Relaxed structures from a DFT study of a neutral Ge atom on Si's site in H-covered Si(001)-2×1, strained by −3.0% in its plane

They can include metastable forms and reference structures, such as a clean host or a free molecule. Learned potentials proposed many of the starting structures, and made any amorphous part.

A slab (GeH48Si223), relaxed in r2SCAN+rVV10 with the first 64 atoms held:
272
Lattice="14.9135 0 0 0 14.9135 0 0 0 32.5" pbc="T T F"
H 1.111 1.864 6
H 2.618 1.864 6
H 4.839 1.864 6
H 6.346 1.864 6
H 8.568 1.864 6
H 10.074 1.864 6
H 12.296 1.864 6
H 13.803 1.864 6
H 1.111 5.593 6
H 2.618 5.593 6
H 4.839 5.593 6
H 6.346 5.593 6
H 8.568 5.593 6
H 10.074 5.593 6
H 12.296 5.593 6
H 13.803 5.593 6
H 1.111 9.321 6
H 2.618 9.321 6
H 4.839 9.321 6
H 6.346 9.321 6
H 8.568 9.321 6
H 10.074 9.321 6
H 12.296 9.321 6
H 13.803 9.321 6
H 1.111 13.049 6
H 2.618 13.049 6
H 4.839 13.049 6
H 6.346 13.049 6
H 8.568 13.049 6
H 10.074 13.049 6
H 12.296 13.049 6
H 13.803 13.049 6
Si 0 1.864 6.993
Si 3.728 1.864 6.993
Si 7.457 1.864 6.993
Si 11.185 1.864 6.993
Si 0 5.593 6.993
Si 3.728 5.593 6.993
Si 7.457 5.593 6.993
Si 11.185 5.593 6.993
Si 0 9.321 6.993
Si 3.728 9.321 6.993
Si 7.457 9.321 6.993
Si 11.185 9.321 6.993
Si 0 13.049 6.993
Si 3.728 13.049 6.993
Si 7.457 13.049 6.993
Si 11.185 13.049 6.993
Si 0 0 8.38
Si 3.728 0 8.38
Si 7.457 0 8.38
Si 11.185 0 8.38
Si 0 3.728 8.38
Si 3.728 3.728 8.38
Si 7.457 3.728 8.38
Si 11.185 3.728 8.38
Si 0 7.457 8.38
Si 3.728 7.457 8.38
Si 7.457 7.457 8.38
Si 11.185 7.457 8.38
Si 0 11.185 8.38
Si 3.728 11.185 8.38
Si 7.457 11.185 8.38
Si 11.185 11.185 8.38
Si 1.864 0 9.765
Si 5.593 0 9.771
Si 9.321 0 9.765
Si 13.049 0 9.771
Si 1.864 3.728 9.765
Si 5.593 3.728 9.771
Si 9.321 3.728 9.765
Si 13.049 3.728 9.771
Si 1.864 7.457 9.765
Si 5.593 7.457 9.771
Si 9.321 7.457 9.765
Si 13.049 7.457 9.771
Si 1.864 11.185 9.765
Si 5.593 11.185 9.771
Si 9.321 11.185 9.765
Si 13.049 11.185 9.771
Si 1.864 13.049 11.149
Si 1.864 1.865 11.15
Si 5.592 1.864 11.162
Si 9.321 1.864 11.151
Si 13.05 1.864 11.162
Si 1.864 5.593 11.15
Si 5.592 5.593 11.162
Si 9.321 5.593 11.151
Si 13.049 5.593 11.162
Si 1.864 9.321 11.151
Si 5.593 9.321 11.162
Si 9.321 9.321 11.151
Si 13.049 9.321 11.162
Si 5.592 13.049 11.162
Si 9.321 13.049 11.15
Si 13.05 13.049 11.162
Si 0.007 1.864 12.545
Si 3.721 1.865 12.545
Si 7.463 1.864 12.545
Si 11.179 1.865 12.545
Si 0.007 5.592 12.545
Si 3.721 5.593 12.545
Si 7.463 5.592 12.545
Si 11.179 5.593 12.545
Si 0.007 9.32 12.545
Si 3.722 9.321 12.545
Si 7.463 9.321 12.545
Si 11.179 9.321 12.545
Si 0.008 13.049 12.544
Si 3.721 13.05 12.545
Si 7.463 13.049 12.545
Si 11.178 13.05 12.545
Si 0.013 -0.001 13.934
Si 3.716 0 13.934
Si 7.468 0 13.935
Si 11.174 0 13.934
Si 0.012 3.728 13.935
Si 3.717 3.729 13.935
Si 7.468 3.728 13.935
Si 11.174 3.729 13.935
Si 0.012 7.456 13.935
Si 3.717 7.457 13.935
Si 7.468 7.456 13.935
Si 11.174 7.457 13.935
Si 0.013 11.185 13.934
Si 3.716 11.186 13.934
Si 7.468 11.185 13.934
Si 11.174 11.186 13.934
Si 1.864 0.001 15.348
Si 5.591 -0.001 15.3
Si 9.321 0 15.346
Si 13.05 -0.001 15.3
Si 1.864 3.729 15.347
Si 5.593 3.729 15.302
Si 9.321 3.728 15.346
Si 13.05 3.729 15.302
Si 1.864 7.456 15.347
Si 5.592 7.456 15.302
Si 9.321 7.457 15.346
Si 13.05 7.456 15.302
Si 1.864 11.184 15.348
Si 5.591 11.186 15.3
Si 9.321 11.185 15.346
Si 13.05 11.186 15.3
Si 1.864 1.865 16.746
Si 5.59 1.863 16.681
Si 9.321 1.864 16.744
Si 13.051 1.863 16.681
Si 1.864 5.593 16.746
Si 5.593 5.593 16.684
Si 9.321 5.593 16.744
Si 13.049 5.593 16.684
Si 1.864 9.32 16.746
Si 5.591 9.322 16.681
Si 9.321 9.321 16.744
Si 13.051 9.322 16.681
Si 1.864 13.049 16.745
Si 5.592 13.049 16.682
Si 9.321 13.049 16.744
Si 13.05 13.049 16.682
Si 3.761 1.865 18.105
Si 7.423 1.862 18.1
Si 11.219 1.862 18.099
Si 14.881 1.865 18.105
Si 3.761 5.592 18.105
Si 7.426 5.593 18.104
Si 11.216 5.592 18.104
Si 14.882 5.593 18.105
Si 3.761 9.32 18.105
Si 7.423 9.324 18.099
Si 11.219 9.323 18.099
Si 14.881 9.32 18.105
Si 3.76 13.049 18.103
Si 7.424 13.05 18.102
Si 11.217 13.049 18.102
Si 14.882 13.049 18.103
Si 3.775 0 19.493
Si 7.41 0 19.492
Si 11.232 0 19.492
Si 14.867 0 19.493
Si 3.777 3.729 19.496
Si 7.407 3.725 19.489
Si 11.235 3.725 19.489
Si 14.865 3.729 19.496
Si 3.777 7.456 19.496
Si 7.407 7.461 19.489
Si 11.235 7.46 19.489
Si 14.865 7.456 19.496
Si 3.775 11.185 19.493
Si 7.41 11.186 19.492
Si 11.232 11.185 19.492
Si 14.867 11.185 19.493
Si 1.864 0 20.793
Si 1.864 3.728 20.793
Si 9.321 3.703 20.777
Si 1.864 7.457 20.793
Si 9.321 7.482 20.777
Si 1.864 11.185 20.793
Si 9.321 11.189 20.791
Si 9.321 14.91 20.791
Si 5.593 0 20.969
Si 13.049 0 20.968
Si 5.595 3.73 20.973
Si 13.047 3.73 20.973
Si 5.595 7.455 20.974
Si 13.047 7.455 20.973
Si 5.593 11.185 20.969
Si 13.049 11.185 20.968
Si 1.864 1.864 22.152
Si 9.321 1.857 22.151
Si 1.864 5.593 22.151
Ge 9.321 5.593 22.158
Si 1.864 9.321 22.152
Si 9.321 9.329 22.151
Si 1.864 13.049 22.152
Si 9.321 13.049 22.151
Si 5.593 1.864 22.389
Si 13.049 1.863 22.389
Si 5.594 5.593 22.398
Si 13.048 5.593 22.398
Si 5.593 9.322 22.389
Si 13.049 9.322 22.389
Si 5.592 13.049 22.388
Si 13.049 13.049 22.388
Si 0.094 1.864 23.665
Si 3.635 1.864 23.665
Si 7.551 1.864 23.664
Si 11.091 1.864 23.663
Si 0.097 5.593 23.665
Si 3.632 5.593 23.665
Si 7.529 5.593 23.707
Si 11.113 5.593 23.707
Si 0.094 9.321 23.665
Si 3.635 9.321 23.665
Si 7.551 9.321 23.664
Si 11.091 9.321 23.663
Si 0.093 13.049 23.664
Si 3.635 13.049 23.664
Si 7.55 13.049 23.663
Si 11.092 13.049 23.663
Si 0.668 0 24.93
Si 3.061 0 24.93
Si 8.125 -0.001 24.929
Si 10.517 0 24.929
Si 0.668 3.728 24.931
Si 3.061 3.728 24.931
Si 8.123 3.719 24.946
Si 10.519 3.72 24.946
Si 0.668 7.457 24.931
Si 3.06 7.457 24.931
Si 8.123 7.466 24.946
Si 10.519 7.466 24.946
Si 0.668 11.185 24.93
Si 3.061 11.186 24.93
Si 8.125 11.186 24.929
Si 10.517 11.186 24.929
H 0.086 0 26.304
H 3.643 -0.001 26.304
H 7.542 0 26.303
H 11.1 0.001 26.302
H 0.085 3.728 26.304
H 3.644 3.729 26.304
H 7.549 3.69 26.323
H 11.093 3.69 26.323
H 0.085 7.457 26.304
H 3.644 7.457 26.304
H 7.549 7.495 26.323
H 11.093 7.496 26.323
H 0.086 11.186 26.304
H 3.643 11.186 26.304
H 7.542 11.185 26.303
H 11.1 11.185 26.303

A slab (GeH48Si223), relaxed in r2SCAN+rVV10 with the first 64 atoms held:
272
Lattice="14.9135 0 0 0 14.9135 0 0 0 32.5" pbc="T T F"
H 1.111 1.864 6
H 2.618 1.864 6
H 4.839 1.864 6
H 6.346 1.864 6
H 8.568 1.864 6
H 10.074 1.864 6
H 12.296 1.864 6
H 13.803 1.864 6
H 1.111 5.593 6
H 2.618 5.593 6
H 4.839 5.593 6
H 6.346 5.593 6
H 8.568 5.593 6
H 10.074 5.593 6
H 12.296 5.593 6
H 13.803 5.593 6
H 1.111 9.321 6
H 2.618 9.321 6
H 4.839 9.321 6
H 6.346 9.321 6
H 8.568 9.321 6
H 10.074 9.321 6
H 12.296 9.321 6
H 13.803 9.321 6
H 1.111 13.049 6
H 2.618 13.049 6
H 4.839 13.049 6
H 6.346 13.049 6
H 8.568 13.049 6
H 10.074 13.049 6
H 12.296 13.049 6
H 13.803 13.049 6
Si 0 1.864 6.993
Si 3.728 1.864 6.993
Si 7.457 1.864 6.993
Si 11.185 1.864 6.993
Si 0 5.593 6.993
Si 3.728 5.593 6.993
Si 7.457 5.593 6.993
Si 11.185 5.593 6.993
Si 0 9.321 6.993
Si 3.728 9.321 6.993
Si 7.457 9.321 6.993
Si 11.185 9.321 6.993
Si 0 13.049 6.993
Si 3.728 13.049 6.993
Si 7.457 13.049 6.993
Si 11.185 13.049 6.993
Si 0 0 8.38
Si 3.728 0 8.38
Si 7.457 0 8.38
Si 11.185 0 8.38
Si 0 3.728 8.38
Si 3.728 3.728 8.38
Si 7.457 3.728 8.38
Si 11.185 3.728 8.38
Si 0 7.457 8.38
Si 3.728 7.457 8.38
Si 7.457 7.457 8.38
Si 11.185 7.457 8.38
Si 0 11.185 8.38
Si 3.728 11.185 8.38
Si 7.457 11.185 8.38
Si 11.185 11.185 8.38
Si 1.864 0 9.765
Si 5.593 0 9.771
Si 9.321 0 9.765
Si 13.049 0 9.77
Si 1.864 3.728 9.765
Si 5.593 3.728 9.771
Si 9.321 3.728 9.765
Si 13.049 3.728 9.771
Si 1.864 7.457 9.765
Si 5.593 7.457 9.771
Si 9.321 7.457 9.765
Si 13.049 7.457 9.771
Si 1.864 11.185 9.765
Si 5.593 11.185 9.771
Si 9.321 11.185 9.765
Si 13.049 11.185 9.771
Si 1.864 1.864 11.151
Si 5.593 1.864 11.162
Si 9.321 1.864 11.151
Si 13.049 1.863 11.161
Si 1.864 5.593 11.151
Si 5.593 5.593 11.162
Si 9.321 5.593 11.151
Si 13.049 5.593 11.162
Si 1.864 9.321 11.151
Si 5.593 9.321 11.162
Si 9.321 9.321 11.151
Si 13.049 9.321 11.162
Si 1.864 13.05 11.151
Si 5.593 13.05 11.162
Si 9.321 13.05 11.151
Si 13.049 13.05 11.161
Si 0.006 1.863 12.545
Si 3.722 1.864 12.545
Si 7.463 1.864 12.546
Si 11.179 1.863 12.545
Si 0.007 5.592 12.545
Si 3.722 5.593 12.545
Si 7.463 5.592 12.545
Si 11.179 5.593 12.545
Si 0.006 9.321 12.545
Si 3.722 9.321 12.545
Si 7.463 9.321 12.545
Si 11.179 9.321 12.545
Si 0.006 13.05 12.545
Si 3.722 13.05 12.546
Si 7.463 13.05 12.546
Si 11.179 13.051 12.545
Si 0.012 0 13.936
Si 3.717 0 13.936
Si 7.468 0 13.936
Si 11.173 0 13.936
Si 0.01 3.727 13.933
Si 3.717 3.728 13.935
Si 7.468 3.728 13.935
Si 11.175 3.728 13.933
Si 0.011 7.456 13.935
Si 3.717 7.457 13.935
Si 7.468 7.457 13.935
Si 11.174 7.457 13.935
Si 0.01 11.186 13.933
Si 3.717 11.186 13.935
Si 7.468 11.185 13.935
Si 11.175 11.187 13.933
Si 1.865 0 15.348
Si 5.592 0 15.304
Si 9.32 0 15.348
Si 13.049 0 15.303
Si 1.863 3.726 15.344
Si 5.593 3.728 15.303
Si 9.322 3.726 15.344
Si 13.049 3.728 15.302
Si 1.864 7.457 15.346
Si 5.593 7.457 15.302
Si 9.321 7.457 15.346
Si 13.049 7.457 15.302
Si 1.863 11.187 15.344
Si 5.593 11.185 15.303
Si 9.322 11.187 15.344
Si 13.049 11.185 15.302
Si 1.865 1.864 16.745
Si 5.593 1.865 16.685
Si 9.32 1.865 16.745
Si 13.049 1.864 16.684
Si 1.862 5.59 16.74
Si 5.593 5.593 16.683
Si 9.323 5.59 16.741
Si 13.049 5.592 16.684
Si 1.862 9.324 16.741
Si 5.593 9.321 16.683
Si 9.323 9.324 16.74
Si 13.049 9.321 16.684
Si 1.865 13.049 16.745
Si 5.592 13.049 16.685
Si 9.32 13.049 16.745
Si 13.049 13.049 16.684
Si 3.76 1.865 18.106
Si 7.425 1.865 18.106
Si 11.216 1.864 18.103
Si 14.883 1.865 18.103
Si 3.756 5.588 18.099
Si 7.429 5.589 18.099
Si 11.216 5.592 18.103
Si 14.883 5.593 18.103
Si 3.756 9.325 18.099
Si 7.429 9.326 18.099
Si 11.216 9.321 18.103
Si 14.883 9.321 18.103
Si 3.76 13.049 18.106
Si 7.425 13.049 18.106
Si 11.216 13.049 18.103
Si 14.883 13.049 18.103
Si 3.775 0 19.496
Si 7.41 0 19.496
Si 11.23 0 19.492
Si 14.869 0 19.492
Si 3.775 3.729 19.496
Si 7.41 3.729 19.496
Si 11.231 3.729 19.493
Si 14.868 3.729 19.493
Si 3.75 7.457 19.476
Si 7.436 7.457 19.476
Si 11.234 7.457 19.494
Si 14.865 7.457 19.493
Si 3.775 11.184 19.496
Si 7.41 11.185 19.496
Si 11.231 11.185 19.493
Si 14.868 11.185 19.493
Si 1.864 0 20.795
Si 9.321 0 20.795
Si 1.864 3.728 20.795
Si 9.321 3.728 20.795
Si 1.859 7.457 20.796
Si 9.327 7.457 20.796
Si 1.864 11.185 20.795
Si 9.321 11.185 20.795
Si 5.593 0 20.974
Si 13.049 0 20.965
Si 5.593 3.723 20.974
Si 13.05 3.729 20.968
Ge 5.593 7.457 20.975
Si 13.05 7.457 20.968
Si 5.593 11.191 20.974
Si 13.049 11.185 20.968
Si 1.864 1.864 22.154
Si 9.321 1.864 22.153
Si 1.866 5.591 22.155
Si 9.319 5.591 22.155
Si 1.866 9.322 22.155
Si 9.319 9.322 22.155
Si 1.864 13.049 22.153
Si 9.321 13.049 22.154
Si 5.593 1.862 22.394
Si 13.049 1.863 22.385
Si 5.593 5.565 22.415
Si 13.049 5.593 22.388
Si 5.593 9.348 22.415
Si 13.049 9.32 22.388
Si 5.593 13.052 22.394
Si 13.049 13.05 22.385
Si 0.091 1.863 23.663
Si 3.632 1.865 23.669
Si 7.553 1.865 23.669
Si 11.094 1.863 23.663
Si 0.093 5.592 23.665
Si 3.63 5.587 23.677
Si 7.555 5.587 23.677
Si 11.092 5.592 23.665
Si 0.093 9.321 23.665
Si 3.63 9.327 23.677
Si 7.555 9.327 23.677
Si 11.092 9.322 23.665
Si 3.633 13.049 23.669
Si 7.553 13.049 23.669
Si 0.091 13.05 23.663
Si 11.094 13.05 23.663
Si 0.664 0 24.93
Si 3.057 0 24.932
Si 8.128 0 24.933
Si 10.521 0 24.93
Si 0.659 3.726 24.932
Si 3.05 3.724 24.94
Si 8.135 3.724 24.94
Si 10.527 3.726 24.932
Si 0.666 7.457 24.931
Si 3.059 7.457 24.936
Si 8.126 7.457 24.936
Si 10.519 7.457 24.931
Si 0.658 11.187 24.932
Si 3.05 11.19 24.94
Si 8.135 11.19 24.94
Si 10.527 11.187 24.932
H 0.08 0 26.303
H 3.637 0 26.307
H 7.548 0 26.307
H 11.105 0.001 26.303
H 0.07 3.725 26.303
H 3.631 3.72 26.315
H 7.555 3.72 26.315
H 11.116 3.726 26.303
H 0.082 7.457 26.304
H 3.638 7.457 26.311
H 7.547 7.457 26.311
H 11.103 7.457 26.304
H 0.07 11.188 26.303
H 3.63 11.194 26.315
H 7.555 11.193 26.315
H 11.115 11.188 26.303

A slab (GeH48Si223), relaxed in r2SCAN+rVV10 with the first 64 atoms held:
272
Lattice="14.9135 0 0 0 14.9135 0 0 0 32.5" pbc="T T F"
H 1.111 1.864 6
H 2.618 1.864 6
H 4.839 1.864 6
H 6.346 1.864 6
H 8.568 1.864 6
H 10.074 1.864 6
H 12.296 1.864 6
H 13.803 1.864 6
H 1.111 5.593 6
H 2.618 5.593 6
H 4.839 5.593 6
H 6.346 5.593 6
H 8.568 5.593 6
H 10.074 5.593 6
H 12.296 5.593 6
H 13.803 5.593 6
H 1.111 9.321 6
H 2.618 9.321 6
H 4.839 9.321 6
H 6.346 9.321 6
H 8.568 9.321 6
H 10.074 9.321 6
H 12.296 9.321 6
H 13.803 9.321 6
H 1.111 13.049 6
H 2.618 13.049 6
H 4.839 13.049 6
H 6.346 13.049 6
H 8.568 13.049 6
H 10.074 13.049 6
H 12.296 13.049 6
H 13.803 13.049 6
Si 0 1.864 6.993
Si 3.728 1.864 6.993
Si 7.457 1.864 6.993
Si 11.185 1.864 6.993
Si 0 5.593 6.993
Si 3.728 5.593 6.993
Si 7.457 5.593 6.993
Si 11.185 5.593 6.993
Si 0 9.321 6.993
Si 3.728 9.321 6.993
Si 7.457 9.321 6.993
Si 11.185 9.321 6.993
Si 0 13.049 6.993
Si 3.728 13.049 6.993
Si 7.457 13.049 6.993
Si 11.185 13.049 6.993
Si 0 0 8.38
Si 3.728 0 8.38
Si 7.457 0 8.38
Si 11.185 0 8.38
Si 0 3.728 8.38
Si 3.728 3.728 8.38
Si 7.457 3.728 8.38
Si 11.185 3.728 8.38
Si 0 7.457 8.38
Si 3.728 7.457 8.38
Si 7.457 7.457 8.38
Si 11.185 7.457 8.38
Si 0 11.185 8.38
Si 3.728 11.185 8.38
Si 7.457 11.185 8.38
Si 11.185 11.185 8.38
Si 1.864 0 9.764
Si 5.593 0 9.771
Si 9.321 0 9.765
Si 13.049 0 9.771
Si 1.864 3.728 9.765
Si 5.593 3.728 9.771
Si 9.321 3.728 9.765
Si 13.049 3.728 9.771
Si 1.864 7.457 9.765
Si 5.593 7.457 9.771
Si 9.321 7.457 9.765
Si 13.049 7.457 9.771
Si 1.864 11.185 9.765
Si 5.593 11.185 9.771
Si 9.321 11.185 9.765
Si 13.049 11.185 9.771
Si 1.864 1.863 11.149
Si 1.864 13.05 11.15
Si 5.593 1.864 11.162
Si 9.321 1.864 11.151
Si 13.049 1.864 11.162
Si 1.864 5.593 11.15
Si 5.593 5.593 11.162
Si 9.321 5.593 11.151
Si 13.049 5.592 11.162
Si 1.864 9.321 11.15
Si 5.593 9.321 11.162
Si 9.321 9.321 11.151
Si 13.049 9.321 11.162
Si 5.593 13.05 11.162
Si 9.321 13.05 11.151
Si 13.049 13.049 11.162
Si 0.007 1.863 12.544
Si 3.721 1.863 12.544
Si 7.464 1.864 12.546
Si 11.178 1.864 12.546
Si 0.007 5.592 12.545
Si 3.721 5.593 12.545
Si 7.463 5.592 12.545
Si 11.178 5.593 12.545
Si 0.007 9.321 12.545
Si 3.721 9.321 12.545
Si 7.463 9.321 12.546
Si 11.178 9.321 12.545
Si 0.007 13.05 12.544
Si 7.464 13.049 12.546
Si 11.178 13.05 12.546
Si 3.721 13.051 12.545
Si 0.011 0 13.935
Si 3.717 0 13.935
Si 7.468 0 13.936
Si 11.173 0 13.935
Si 0.013 3.727 13.933
Si 3.716 3.728 13.933
Si 7.469 3.728 13.935
Si 11.173 3.729 13.935
Si 0.012 7.456 13.935
Si 3.717 7.457 13.935
Si 7.468 7.457 13.935
Si 11.174 7.457 13.935
Si 0.013 11.186 13.933
Si 3.715 11.187 13.933
Si 7.469 11.185 13.935
Si 11.173 11.186 13.935
Si 1.864 0 15.347
Si 5.593 0 15.303
Si 9.321 0 15.348
Si 13.049 0 15.303
Si 1.864 3.728 15.347
Si 5.591 3.726 15.299
Si 9.321 3.729 15.348
Si 13.051 3.726 15.299
Si 1.864 7.457 15.347
Si 5.592 7.457 15.302
Si 9.321 7.457 15.346
Si 13.05 7.457 15.302
Si 1.864 11.185 15.347
Si 5.591 11.187 15.299
Si 9.321 11.185 15.348
Si 13.051 11.187 15.299
Si 1.864 1.864 16.745
Si 5.593 1.865 16.684
Si 9.321 1.865 16.746
Si 13.049 1.864 16.684
Si 1.864 5.592 16.745
Si 5.59 5.59 16.679
Si 9.321 5.594 16.746
Si 13.052 5.59 16.679
Si 1.864 9.321 16.745
Si 5.59 9.324 16.679
Si 9.321 9.32 16.746
Si 13.052 9.324 16.679
Si 1.864 13.049 16.745
Si 5.593 13.049 16.684
Si 9.321 13.049 16.746
Si 13.049 13.049 16.684
Si 3.76 1.864 18.104
Si 7.425 1.865 18.105
Si 11.217 1.865 18.105
Si 14.882 1.864 18.104
Si 3.76 5.592 18.104
Si 7.421 5.59 18.099
Si 11.221 5.589 18.099
Si 14.882 5.592 18.103
Si 3.76 9.321 18.104
Si 7.421 9.325 18.099
Si 11.221 9.324 18.099
Si 14.882 9.321 18.103
Si 3.76 13.049 18.104
Si 7.425 13.049 18.104
Si 11.217 13.048 18.105
Si 14.882 13.049 18.104
Si 3.775 0 19.494
Si 7.41 0 19.494
Si 11.232 0 19.494
Si 14.867 0 19.494
Si 3.775 3.728 19.494
Si 7.41 3.73 19.495
Si 11.232 3.729 19.495
Si 14.867 3.729 19.494
Si 3.773 7.457 19.494
Si 7.383 7.457 19.477
Si 11.259 7.457 19.477
Si 14.869 7.457 19.493
Si 3.775 11.185 19.494
Si 7.41 11.185 19.495
Si 11.231 11.184 19.495
Si 14.867 11.185 19.494
Si 1.864 0 20.794
Si 9.321 0 20.794
Si 1.864 3.728 20.793
Si 9.321 3.723 20.796
Si 1.864 7.457 20.793
Ge 9.321 7.457 20.795
Si 1.864 11.185 20.793
Si 9.321 11.191 20.796
Si 5.593 0 20.97
Si 13.049 0 20.97
Si 5.592 3.728 20.97
Si 13.05 3.728 20.97
Si 5.587 7.457 20.972
Si 13.055 7.457 20.972
Si 5.592 11.186 20.97
Si 13.05 11.185 20.97
Si 1.864 1.864 22.152
Si 9.321 1.861 22.154
Si 1.864 5.593 22.152
Si 9.321 5.567 22.176
Si 1.864 9.321 22.152
Si 9.321 9.347 22.175
Si 1.864 13.049 22.152
Si 9.321 13.053 22.154
Si 5.593 1.864 22.39
Si 13.049 1.864 22.39
Si 5.594 5.591 22.391
Si 13.048 5.591 22.391
Si 5.594 9.322 22.391
Si 13.048 9.322 22.391
Si 5.593 13.05 22.39
Si 13.049 13.05 22.39
Si 0.094 1.864 23.665
Si 3.635 1.864 23.665
Si 7.551 1.864 23.667
Si 11.091 1.864 23.666
Si 0.094 5.592 23.664
Si 3.634 5.593 23.665
Si 7.546 5.587 23.678
Si 11.096 5.587 23.678
Si 0.094 9.321 23.664
Si 3.634 9.321 23.664
Si 7.546 9.327 23.678
Si 11.096 9.327 23.677
Si 0.094 13.049 23.665
Si 3.635 13.049 23.665
Si 7.551 13.049 23.667
Si 11.091 13.05 23.666
Si 0.668 0 24.931
Si 3.061 0 24.931
Si 8.124 0 24.932
Si 10.517 0 24.931
Si 0.668 3.728 24.93
Si 3.061 3.729 24.93
Si 8.124 3.723 24.942
Si 10.518 3.723 24.941
Si 0.668 7.457 24.93
Si 3.061 7.457 24.93
Si 8.124 7.457 24.934
Si 10.517 7.457 24.934
Si 0.668 11.185 24.93
Si 3.06 11.185 24.93
Si 8.124 11.191 24.942
Si 10.518 11.191 24.942
H 0.085 0 26.305
H 3.643 0 26.305
H 7.542 0 26.306
H 11.1 0.001 26.306
H 0.086 3.728 26.304
H 3.643 3.729 26.304
H 7.543 3.71 26.317
H 11.099 3.71 26.316
H 0.085 7.457 26.304
H 3.643 7.457 26.304
H 7.546 7.457 26.31
H 11.095 7.457 26.309
H 0.085 11.184 26.304
H 3.643 11.185 26.304
H 7.544 11.203 26.317
H 11.099 11.203 26.317
